Relaxed structures from a DFT study of Cd on Ga's site next to Si on Ga's site in GaN (P63mc)

They can include metastable forms and reference structures, such as a clean host or a free molecule. Learned potentials proposed many of the starting structures, and made any amorphous part.

A periodic cell (1 Cd, 76 Ga, 78 N and 1 Si atoms, charge +1, net moment 1 μB), relaxed in HSE06:
156
Lattice="11.1438 -2.7574 5.1846 -1.592 -8.2721 10.3692 6.3679 -5.5148 -10.3692" pbc="T T T"
N 7.952 -6.431 -8.418
Ga 6.369 -7.365 -7.766
N 4.786 -4.587 -5.855
N 6.376 -7.357 -5.814
N 12.759 -7.356 -5.823
N 9.56 -7.347 -5.828
Ga 6.367 -9.192 -5.16
Ga 9.555 -9.185 -5.189
Ga 4.782 -6.429 -5.196
Ga 7.968 -6.429 -5.197
Ga 11.153 -6.435 -5.185
N 6.357 -9.195 -3.181
N 9.562 -9.185 -3.242
N 12.741 -9.191 -3.232
N 15.923 -9.201 -3.228
N 4.767 -6.417 -3.248
N 7.971 -6.422 -3.248
N 11.148 -6.432 -3.232
N 3.181 -3.668 -3.239
N 6.367 -3.676 -3.233
Ga 4.747 -10.146 -2.607
Ga 7.988 -10.123 -2.603
Ga 11.149 -10.107 -2.589
Ga 14.324 -10.115 -2.588
Ga 12.732 -7.356 -2.592
Ga 15.903 -7.368 -2.617
Ga 6.367 -7.315 -2.608
Ga 9.553 -7.35 -2.596
Ga 4.768 -4.585 -2.591
Ga 7.962 -4.59 -2.587
N 8.131 -10.209 -0.682
N 6.36 -7.148 -0.681
N 6.217 -12.79 -0.589
N 4.595 -10.364 -0.639
N 11.186 -10.113 -0.639
N 14.342 -10.111 -0.639
N 3.2 -7.381 -0.637
N 9.554 -7.35 -0.639
N 12.743 -7.351 -0.64
N 7.978 -4.558 -0.637
N 11.146 -4.59 -0.634
N 4.748 -4.547 -0.64
N 3.157 -1.803 -0.639
Cd 6.351 -9.193 -0.08
Si 4.732 -11.978 -0.017
Ga 7.967 -11.962 0.001
Ga 11.135 -11.951 -0.009
Ga 14.325 -11.948 -0.001
Ga 9.596 -9.195 -0.007
Ga 12.757 -9.19 0.001
Ga 4.757 -6.384 -0.003
Ga 7.976 -6.395 -0.005
Ga 11.148 -6.433 -0.004
Ga 14.33 -6.43 -0.008
Ga 3.162 -3.65 0.001
Ga 6.368 -3.673 -0.004
Ga 1.562 -0.915 0.006
N 4.763 -11.957 1.781
N 7.956 -11.956 1.949
N 11.135 -11.95 1.947
N 3.171 -9.194 1.947
N 9.555 -14.714 1.955
N 14.323 -11.952 1.959
N 9.564 -9.19 1.953
N 12.745 -9.191 1.956
N 1.594 -6.435 1.952
N 4.768 -6.423 1.955
N 7.967 -6.424 1.956
N 11.145 -6.435 1.952
N 3.173 -3.669 1.956
N 6.367 -3.678 1.953
N 9.556 -3.667 1.967
N 6.371 -9.189 2.2
Ga 6.367 -12.871 2.565
Ga 9.556 -12.88 2.59
Ga 12.724 -12.867 2.587
Ga 4.717 -10.14 2.582
Ga 8.024 -10.138 2.617
Ga 11.158 -10.112 2.591
Ga 14.336 -10.11 2.589
Ga 9.556 -7.351 2.593
Ga 12.739 -7.353 2.588
Ga 3.182 -7.349 2.592
Ga 6.368 -7.279 2.619
Ga 1.588 -4.598 2.6
Ga 4.768 -4.581 2.592
Ga 7.963 -4.584 2.592
Ga 11.144 -4.602 2.59
Ga 3.184 -1.836 2.592
Ga 6.371 -1.843 2.592
N 6.352 -12.858 4.512
N 9.538 -12.872 4.541
N 12.695 -12.873 4.54
N 1.589 -10.106 4.545
N 4.77 -10.124 4.527
N 11.146 -10.11 4.546
N 3.186 -7.354 4.546
N 9.55 -7.352 4.547
N 12.737 -7.359 4.544
N 4.779 -4.591 4.545
N 7.969 -4.583 4.548
N 11.143 -4.606 4.545
N 14.433 -15.603 4.6
N 7.969 -10.113 4.561
N 6.367 -7.338 4.565
N 1.59 -4.595 4.559
Ga 12.739 -14.696 5.187
Ga 4.774 -11.957 5.192
Ga 7.951 -11.959 5.182
Ga 14.282 -11.979 5.181
Ga 11.119 -11.947 5.184
Ga 3.177 -9.189 5.182
Ga 6.367 -9.19 5.176
Ga 9.563 -9.185 5.193
Ga 12.744 -9.2 5.182
Ga 1.588 -6.439 5.184
Ga 4.765 -6.424 5.195
Ga 7.969 -6.426 5.194
Ga 11.147 -6.447 5.186
Ga 6.369 -3.677 5.188
Ga 9.564 -3.701 5.196
N 12.737 -14.704 7.133
N 7.957 -11.948 7.131
N 11.135 -11.948 7.136
N 3.186 -9.197 7.132
N 6.363 -9.192 7.127
N 9.552 -9.188 7.143
N 1.579 -6.452 7.142
N 4.769 -6.434 7.145
N 7.958 -6.435 7.144
N 11.144 -6.437 7.14
Ga 9.546 -12.867 7.779
Ga 12.715 -12.866 7.78
Ga 1.59 -10.105 7.773
Ga 4.777 -10.11 7.778
Ga 7.956 -10.109 7.768
Ga 11.144 -10.11 7.773
Ga 3.18 -7.361 7.778
Ga 6.363 -7.355 7.777
Ga 9.552 -7.35 7.783
Ga -0.023 -7.343 7.768
N 4.779 -10.109 9.731
N 7.961 -10.1 9.722
N 11.146 -10.111 9.725
N 3.172 -7.385 9.731
N 6.365 -7.356 9.733
N 9.555 -7.346 9.738
Ga 9.553 -9.19 10.344
Ga 7.97 -11.93 10.371
Ga 11.141 -11.944 10.373
Ga 3.187 -9.206 10.371
Ga 6.371 -9.192 10.371
N 11.139 -11.938 12.337
N 6.378 -9.197 12.338
N 9.546 -9.203 12.293
Ga 7.974 -10.107 12.957

A periodic cell (1 Cd, 76 Ga, 78 N and 1 Si atoms), relaxed in HSE06:
156
Lattice="11.1438 -2.7574 5.1846 -1.592 -8.2721 10.3692 6.3679 -5.5148 -10.3692" pbc="T T T"
N 7.954 -6.429 -8.419
Ga 6.371 -7.363 -7.771
N 4.785 -4.588 -5.856
N 6.376 -7.356 -5.822
N 12.761 -7.356 -5.823
N 9.561 -7.347 -5.835
Ga 6.368 -9.192 -5.166
Ga 4.781 -6.429 -5.2
Ga 7.968 -6.425 -5.203
Ga 11.154 -6.435 -5.187
N 9.564 -9.182 -3.253
N 4.763 -6.419 -3.258
N 7.974 -6.423 -3.26
N 6.357 -9.195 -3.201
N 12.74 -9.192 -3.233
N 15.923 -9.198 -3.229
N 11.15 -6.433 -3.233
N 3.181 -3.67 -3.238
N 6.367 -3.683 -3.225
Ga 4.757 -10.143 -2.602
Ga 7.985 -10.119 -2.606
Ga 11.143 -10.106 -2.587
Ga 14.324 -10.114 -2.589
Ga 9.55 -7.352 -2.598
Ga 12.734 -7.356 -2.592
Ga 15.913 -7.358 -2.62
Ga 6.368 -7.319 -2.61
Ga 4.769 -4.593 -2.588
Ga 7.962 -4.598 -2.584
N 4.593 -10.368 -0.661
N 8.136 -10.208 -0.714
N 6.363 -7.146 -0.715
N 6.217 -12.79 -0.593
N 11.185 -10.111 -0.638
N 14.34 -10.112 -0.641
N 3.202 -7.384 -0.639
N 9.554 -7.351 -0.642
N 12.742 -7.352 -0.64
N 4.746 -4.551 -0.638
N 7.98 -4.561 -0.634
N 11.146 -4.592 -0.632
N 3.156 -1.804 -0.637
Si 4.734 -11.968 -0.018
Ga 7.964 -11.941 0
Ga 11.132 -11.949 -0.01
Ga 14.324 -11.949 -0.003
Cd 6.359 -9.189 -0.002
Ga 9.579 -9.201 -0.008
Ga 12.754 -9.192 0.003
Ga 4.774 -6.4 -0.006
Ga 7.962 -6.408 -0.007
Ga 11.143 -6.437 -0.003
Ga 14.331 -6.431 -0.008
Ga 3.164 -3.654 0.002
Ga 6.367 -3.678 -0.006
Ga 1.562 -0.909 0.005
N 4.763 -11.953 1.779
N 11.137 -11.951 1.948
N 7.955 -11.948 1.95
N 9.556 -14.711 1.955
N 14.325 -11.953 1.954
N 3.178 -9.199 1.952
N 9.555 -9.195 1.955
N 12.742 -9.194 1.958
N 1.597 -6.437 1.951
N 4.775 -6.429 1.954
N 7.959 -6.431 1.957
N 11.143 -6.437 1.953
N 3.176 -3.671 1.955
N 6.368 -3.678 1.953
N 9.554 -3.669 1.969
N 6.365 -9.193 2.171
Ga 6.366 -12.86 2.559
Ga 9.548 -12.87 2.588
Ga 12.727 -12.865 2.589
Ga 4.768 -10.106 2.598
Ga 7.967 -10.108 2.624
Ga 11.145 -10.11 2.59
Ga 14.337 -10.113 2.588
Ga 3.192 -7.354 2.588
Ga 9.546 -7.358 2.588
Ga 12.737 -7.355 2.588
Ga 6.366 -7.343 2.623
Ga 1.591 -4.6 2.595
Ga 4.773 -4.594 2.588
Ga 7.958 -4.597 2.59
Ga 11.142 -4.604 2.59
Ga 3.186 -1.835 2.587
Ga 6.371 -1.844 2.59
N 6.352 -12.856 4.511
N 9.54 -12.873 4.541
N 12.699 -12.872 4.542
N 1.586 -10.107 4.547
N 11.148 -10.111 4.547
N 3.188 -7.356 4.546
N 9.549 -7.354 4.548
N 12.737 -7.361 4.544
N 4.779 -4.591 4.542
N 7.97 -4.583 4.548
N 11.143 -4.607 4.545
N 14.434 -15.605 4.599
N 4.756 -10.133 4.553
N 7.978 -10.12 4.579
N 6.367 -7.329 4.581
N 1.591 -4.597 4.552
Ga 12.743 -14.695 5.186
Ga 4.771 -11.954 5.197
Ga 7.952 -11.954 5.185
Ga 14.3 -11.985 5.185
Ga 11.122 -11.948 5.183
Ga 3.18 -9.194 5.188
Ga 6.365 -9.192 5.158
Ga 9.559 -9.191 5.194
Ga 12.749 -9.205 5.18
Ga 1.592 -6.442 5.18
Ga 4.771 -6.427 5.197
Ga 7.963 -6.43 5.195
Ga 11.144 -6.449 5.183
Ga 3.188 -3.67 5.174
Ga 6.369 -3.68 5.186
Ga 9.563 -3.699 5.195
N 12.737 -14.705 7.133
N 7.957 -11.953 7.137
N 11.138 -11.951 7.137
N 3.182 -9.195 7.141
N 6.362 -9.193 7.127
N 9.555 -9.188 7.147
N 1.578 -6.454 7.133
N 7.961 -6.434 7.147
N 11.145 -6.437 7.137
N 4.764 -6.432 7.15
Ga 9.548 -12.868 7.78
Ga 12.727 -12.864 7.78
Ga 1.589 -10.106 7.776
Ga 4.777 -10.112 7.775
Ga 7.954 -10.11 7.763
Ga 11.147 -10.112 7.771
Ga 3.175 -7.357 7.782
Ga 6.362 -7.357 7.772
Ga 9.553 -7.351 7.781
Ga -0.022 -7.34 7.767
N 4.778 -10.111 9.732
N 7.961 -10.102 9.721
N 11.147 -10.114 9.723
N 3.169 -7.384 9.734
N 6.363 -7.356 9.732
N 9.555 -7.347 9.733
Ga 9.554 -9.191 10.341
Ga 7.967 -11.932 10.372
Ga 11.142 -11.945 10.373
Ga 3.186 -9.203 10.37
Ga 6.37 -9.193 10.369
N 11.137 -11.939 12.338
N 6.379 -9.197 12.337
N 9.547 -9.205 12.287
Ga 7.976 -10.106 12.957

The perfect supercell (36 Ga and 36 N atoms), relaxed in HSE06:
72
Lattice="-7.9599 2.7574 5.1846 7.9599 -2.7574 5.1846 4.7759 8.2721 5.1846" pbc="T T T"
N 0 1.838 1.954
Ga -1.592 0.919 2.592
Ga 1.592 0.919 2.592
N 6.368 -1.838 4.546
N -1.592 0.92 4.546
N 1.592 0.92 4.546
N 4.776 0.92 4.546
N -3.184 3.677 4.546
N 0 3.677 4.546
N 3.184 3.677 4.546
Ga 4.776 -0.919 5.184
Ga -3.184 1.838 5.184
Ga 0 1.838 5.184
Ga 3.184 1.838 5.184
Ga 6.368 1.838 5.184
Ga -1.592 4.595 5.184
Ga 1.592 4.595 5.184
Ga 4.776 4.595 5.184
Ga 3.184 7.353 5.184
N 4.776 -0.92 7.139
N -3.184 1.838 7.139
N 0 1.838 7.139
N 3.184 1.838 7.139
N 6.368 1.838 7.139
N -4.776 4.595 7.139
N -1.592 4.595 7.139
N 1.592 4.595 7.139
N 4.776 4.595 7.139
N 7.96 4.595 7.139
N 0 7.353 7.139
N 3.184 7.353 7.139
N 6.368 7.353 7.139
Ga -1.592 0.919 7.776
Ga 1.592 0.919 7.776
Ga 4.776 0.919 7.776
Ga 7.96 0.919 7.776
Ga -3.184 3.677 7.776
Ga 0 3.677 7.776
Ga 3.184 3.677 7.776
Ga 6.368 3.677 7.776
Ga 9.552 3.677 7.776
Ga -4.776 6.434 7.776
Ga -1.592 6.434 7.776
Ga 1.592 6.434 7.776
Ga 4.776 6.434 7.776
Ga 7.96 6.434 7.776
Ga 0 9.192 7.776
N 1.592 0.92 9.731
N 0 3.677 9.731
N 3.184 3.677 9.731
N 6.368 3.677 9.731
N 9.552 3.677 9.731
N -1.592 6.434 9.731
N 1.592 6.434 9.731
N 4.776 6.434 9.731
N 7.96 6.434 9.731
N -3.184 9.192 9.731
N 0 9.192 9.731
Ga 0 1.838 10.369
Ga 3.184 1.838 10.369
Ga 1.592 4.595 10.369
Ga 4.776 4.595 10.369
Ga 7.96 4.595 10.369
Ga 0 7.353 10.369
Ga 3.184 7.353 10.369
Ga 6.368 7.353 10.369
Ga -1.592 10.11 10.369
N 1.592 4.595 12.323
N 4.776 4.595 12.323
N 3.184 7.353 12.323
N 6.368 7.353 12.323
Ga 4.776 6.434 12.961

The perfect supercell (156 Ga and 156 N atoms), relaxed in HSE06:
312
Lattice="-12.7358 0 10.3692 0 16.5443 0 -14.3277 8.2721 -5.1846" pbc="T T T"
N -12.736 7.353 -3.23
N -9.552 7.353 -3.23
N -14.328 10.111 -3.23
N -11.144 10.111 -3.23
N -15.92 12.868 -3.23
N -12.736 12.868 -3.23
N -9.552 12.868 -3.23
N -14.328 15.625 -3.23
N -11.144 15.625 -3.23
N -15.92 18.383 -3.23
N -12.736 18.383 -3.23
N -9.552 18.383 -3.23
N -14.328 21.14 -3.23
N -11.144 21.14 -3.23
N -15.92 23.897 -3.23
Ga -11.144 6.434 -2.593
Ga -7.96 6.434 -2.593
Ga -15.92 9.191 -2.593
Ga -12.736 9.191 -2.593
Ga -9.552 9.191 -2.593
Ga -14.328 11.949 -2.593
Ga -11.144 11.949 -2.593
Ga -7.96 11.949 -2.593
Ga -15.92 14.706 -2.593
Ga -12.736 14.706 -2.593
Ga -9.552 14.706 -2.593
Ga -14.328 17.464 -2.593
Ga -11.144 17.464 -2.593
Ga -7.96 17.464 -2.593
Ga -15.92 20.221 -2.593
Ga -12.736 20.221 -2.593
Ga -9.552 20.221 -2.593
Ga -14.328 22.978 -2.593
N -6.368 3.676 -0.638
N -3.184 3.676 -0.638
N -14.328 6.434 -0.638
N -11.144 6.434 -0.638
N -7.96 6.434 -0.638
N -4.776 6.434 -0.638
N -19.104 9.191 -0.638
N -15.92 9.191 -0.638
N -12.736 9.191 -0.638
N -9.552 9.191 -0.638
N -6.368 9.191 -0.638
N -3.184 9.191 -0.638
N -17.512 11.948 -0.638
N -14.328 11.948 -0.638
N -11.144 11.948 -0.638
N -7.96 11.948 -0.638
N -4.776 11.948 -0.638
N -19.104 14.706 -0.638
N -15.92 14.706 -0.638
N -12.736 14.706 -0.638
N -9.552 14.706 -0.638
N -6.368 14.706 -0.638
N -3.184 14.706 -0.638
N -17.512 17.463 -0.638
N -14.328 17.463 -0.638
N -11.144 17.463 -0.638
N -7.96 17.463 -0.638
N -4.776 17.463 -0.638
N -19.104 20.221 -0.638
N -15.92 20.221 -0.638
N -12.736 20.221 -0.638
N -9.552 20.221 -0.638
N -17.512 22.978 -0.638
Ga -3.184 1.838 -0.001
Ga 0 1.838 -0.001
Ga -11.144 4.596 -0.001
Ga -7.96 4.596 -0.001
Ga -4.776 4.596 -0.001
Ga -1.592 4.596 -0.001
Ga -15.92 7.353 -0.001
Ga -12.736 7.353 -0.001
Ga -9.552 7.353 -0.001
Ga -6.368 7.353 -0.001
Ga -3.184 7.353 -0.001
Ga 0 7.353 -0.001
Ga -17.512 10.11 -0.001
Ga -14.328 10.11 -0.001
Ga -11.144 10.11 -0.001
Ga -7.96 10.11 -0.001
Ga -4.776 10.11 -0.001
Ga -1.592 10.11 -0.001
Ga -19.104 12.868 -0.001
Ga -15.92 12.868 -0.001
Ga -12.736 12.868 -0.001
Ga -9.552 12.868 -0.001
Ga -6.368 12.868 -0.001
Ga -3.184 12.868 -0.001
Ga 0 12.868 -0.001
Ga -17.512 15.625 -0.001
Ga -14.328 15.625 -0.001
Ga -11.144 15.625 -0.001
Ga -7.96 15.625 -0.001
Ga -4.776 15.625 -0.001
Ga -1.592 15.625 -0.001
Ga -19.104 18.382 -0.001
Ga -15.92 18.382 -0.001
Ga -12.736 18.382 -0.001
Ga -9.552 18.382 -0.001
Ga -6.368 18.382 -0.001
Ga -17.512 21.14 -0.001
Ga -14.328 21.14 -0.001
Ga -19.104 23.897 -0.001
N -6.368 1.838 1.954
N -3.184 1.838 1.954
N -11.144 4.596 1.954
N -7.96 4.596 1.954
N -4.776 4.596 1.954
N -19.104 7.353 1.954
N -15.92 7.353 1.954
N -12.736 7.353 1.954
N -9.552 7.353 1.954
N -6.368 7.353 1.954
N -3.184 7.353 1.954
N -20.696 10.111 1.954
N -17.512 10.111 1.954
N -14.328 10.111 1.954
N -11.144 10.111 1.954
N -7.96 10.111 1.954
N -4.776 10.111 1.954
N -22.288 12.868 1.954
N -19.104 12.868 1.954
N -15.92 12.868 1.954
N -12.736 12.868 1.954
N -9.552 12.868 1.954
N -6.368 12.868 1.954
N -3.184 12.868 1.954
N -20.696 15.625 1.954
N -17.512 15.625 1.954
N -14.328 15.625 1.954
N -11.144 15.625 1.954
N -7.96 15.625 1.954
N -4.776 15.625 1.954
N -22.288 18.383 1.954
N -19.104 18.383 1.954
N -15.92 18.383 1.954
N -12.736 18.383 1.954
N -9.552 18.383 1.954
N -20.696 21.14 1.954
N -17.512 21.14 1.954
N -14.328 21.14 1.954
N -22.288 23.897 1.954
Ga -4.776 0.919 2.592
Ga -9.552 3.677 2.592
Ga -6.368 3.677 2.592
Ga -3.184 3.677 2.592
Ga -17.512 6.434 2.592
Ga -14.328 6.434 2.592
Ga -11.144 6.434 2.592
Ga -7.96 6.434 2.592
Ga -4.776 6.434 2.592
Ga -22.288 9.191 2.592
Ga -19.104 9.191 2.592
Ga -15.92 9.191 2.592
Ga -12.736 9.191 2.592
Ga -9.552 9.191 2.592
Ga -6.368 9.191 2.592
Ga -3.184 9.191 2.592
Ga -20.696 11.949 2.592
Ga -17.512 11.949 2.592
Ga -14.328 11.949 2.592
Ga -11.144 11.949 2.592
Ga -7.96 11.949 2.592
Ga -4.776 11.949 2.592
Ga -22.288 14.706 2.592
Ga -19.104 14.706 2.592
Ga -15.92 14.706 2.592
Ga -12.736 14.706 2.592
Ga -9.552 14.706 2.592
Ga -6.368 14.706 2.592
Ga -3.184 14.706 2.592
Ga -20.696 17.464 2.592
Ga -17.512 17.464 2.592
Ga -14.328 17.464 2.592
Ga -11.144 17.464 2.592
Ga -7.96 17.464 2.592
Ga -22.288 20.221 2.592
Ga -19.104 20.221 2.592
Ga -15.92 20.221 2.592
Ga -12.736 20.221 2.592
Ga -20.696 22.978 2.592
N -12.736 3.676 4.546
N -9.552 3.676 4.546
N -6.368 3.676 4.546
N -20.696 6.434 4.546
N -17.512 6.434 4.546
N -14.328 6.434 4.546
N -11.144 6.434 4.546
N -7.96 6.434 4.546
N -25.472 9.191 4.546
N -22.288 9.191 4.546
N -19.104 9.191 4.546
N -15.92 9.191 4.546
N -12.736 9.191 4.546
N -9.552 9.191 4.546
N -6.368 9.191 4.546
N -23.88 11.948 4.546
N -20.696 11.948 4.546
N -17.512 11.948 4.546
N -14.328 11.948 4.546
N -11.144 11.948 4.546
N -7.96 11.948 4.546
N -25.472 14.706 4.546
N -22.288 14.706 4.546
N -19.104 14.706 4.546
N -15.92 14.706 4.546
N -12.736 14.706 4.546
N -9.552 14.706 4.546
N -6.368 14.706 4.546
N -23.88 17.463 4.546
N -20.696 17.463 4.546
N -17.512 17.463 4.546
N -14.328 17.463 4.546
N -11.144 17.463 4.546
N -7.96 17.463 4.546
N -25.472 20.221 4.546
N -22.288 20.221 4.546
N -19.104 20.221 4.546
N -15.92 20.221 4.546
N -23.88 22.978 4.546
Ga -9.552 1.838 5.184
Ga -6.368 1.838 5.184
Ga -17.512 4.596 5.184
Ga -14.328 4.596 5.184
Ga -11.144 4.596 5.184
Ga -7.96 4.596 5.184
Ga -22.288 7.353 5.184
Ga -19.104 7.353 5.184
Ga -15.92 7.353 5.184
Ga -12.736 7.353 5.184
Ga -9.552 7.353 5.184
Ga -6.368 7.353 5.184
Ga -23.88 10.11 5.184
Ga -20.696 10.11 5.184
Ga -17.512 10.11 5.184
Ga -14.328 10.11 5.184
Ga -11.144 10.11 5.184
Ga -7.96 10.11 5.184
Ga -25.472 12.868 5.184
Ga -22.288 12.868 5.184
Ga -19.104 12.868 5.184
Ga -15.92 12.868 5.184
Ga -12.736 12.868 5.184
Ga -9.552 12.868 5.184
Ga -6.368 12.868 5.184
Ga -23.88 15.625 5.184
Ga -20.696 15.625 5.184
Ga -17.512 15.625 5.184
Ga -14.328 15.625 5.184
Ga -11.144 15.625 5.184
Ga -7.96 15.625 5.184
Ga -25.472 18.382 5.184
Ga -22.288 18.382 5.184
Ga -19.104 18.382 5.184
Ga -15.92 18.382 5.184
Ga -12.736 18.382 5.184
Ga -23.88 21.14 5.184
Ga -20.696 21.14 5.184
Ga -25.472 23.897 5.184
N -12.736 1.838 7.139
N -9.552 1.838 7.139
N -17.512 4.596 7.139
N -14.328 4.596 7.139
N -11.144 4.596 7.139
N -19.104 7.353 7.139
N -15.92 7.353 7.139
N -12.736 7.353 7.139
N -9.552 7.353 7.139
N -20.696 10.111 7.139
N -17.512 10.111 7.139
N -14.328 10.111 7.139
N -11.144 10.111 7.139
N -19.104 12.868 7.139
N -15.92 12.868 7.139
N -12.736 12.868 7.139
N -9.552 12.868 7.139
N -20.696 15.625 7.139
N -17.512 15.625 7.139
N -14.328 15.625 7.139
N -11.144 15.625 7.139
N -19.104 18.383 7.139
N -15.92 18.383 7.139
N -20.696 21.14 7.139
Ga -11.144 0.919 7.776
Ga -15.92 3.677 7.776
Ga -12.736 3.677 7.776
Ga -9.552 3.677 7.776
Ga -17.512 6.434 7.776
Ga -14.328 6.434 7.776
Ga -11.144 6.434 7.776
Ga -19.104 9.191 7.776
Ga -15.92 9.191 7.776
Ga -12.736 9.191 7.776
Ga -9.552 9.191 7.776
Ga -17.512 11.949 7.776
Ga -14.328 11.949 7.776
Ga -11.144 11.949 7.776
Ga -19.104 14.706 7.776
Ga -15.92 14.706 7.776
Ga -12.736 14.706 7.776
Ga -9.552 14.706 7.776
Ga -17.512 17.464 7.776
Ga -14.328 17.464 7.776
Ga -19.104 20.221 7.776
N -12.736 3.676 9.731
N -14.328 6.434 9.731
N -12.736 9.191 9.731
N -14.328 11.948 9.731
N -12.736 14.706 9.731
N -14.328 17.463 9.731
